Relaxed structures: AlSb/InAs on In0.97Ga0.03As(110)

Each layer is strained to the substrate's lattice, and an alloy is one quasirandom cell.

Bulk AlSb, strained in its (110) plane (AlSb), relaxed in r2SCAN+rVV10:
{"group": "Imm2", "cell": {"a": 4.294, "b": 4.402, "c": 6.073}, "sites": [["Al", "2a", 0, 0, 0.002], ["Sb", "2b", 0, 0.5, 0.248]]}

Bulk InAs, strained in its (110) plane (InAs), relaxed in r2SCAN+rVV10:
{"group": "Imm2", "cell": {"a": 4.294, "b": 4.311, "c": 6.073}, "sites": [["As", "2b", 0, 0.5, 0.2497], ["In", "2a", 0, 0, 0.0003]]}

A superlattice of the two layers (8 Al, 8 As, 8 In and 8 Sb atoms), relaxed in r2SCAN:
32
Lattice="4.2943 0 0 0 6.073 0 0 0 34.8538" pbc="T T T"
Al 0 0.118 1.047
Sb 2.147 4.655 1.144
Sb 0 1.603 3.27
Al 2.147 3.148 3.325
Al 0 0.11 5.481
Sb 2.147 4.641 5.521
Sb 0 1.601 7.689
Al 2.147 3.143 7.717
Al 0 0.107 9.891
Sb 2.147 4.637 9.919
Sb 0 1.605 12.087
Al 2.147 3.147 12.127
Al 0 0.111 14.283
Sb 2.147 4.639 14.337
Sb 0 1.618 16.464
Al 2.147 3.154 16.561
As 2.147 4.452 18.636
In 0 5.98 18.697
In 2.147 2.935 20.806
As 0 1.413 20.852
As 2.147 4.449 22.971
In 0 5.976 23.008
In 2.147 2.943 25.138
As 0 1.418 25.163
As 2.147 4.454 27.299
In 0 5.98 27.324
As 0 1.413 29.491
In 2.147 2.939 29.454
As 2.147 4.449 31.61
In 0 5.971 31.656
As 0 1.415 33.825
In 2.147 2.943 33.765
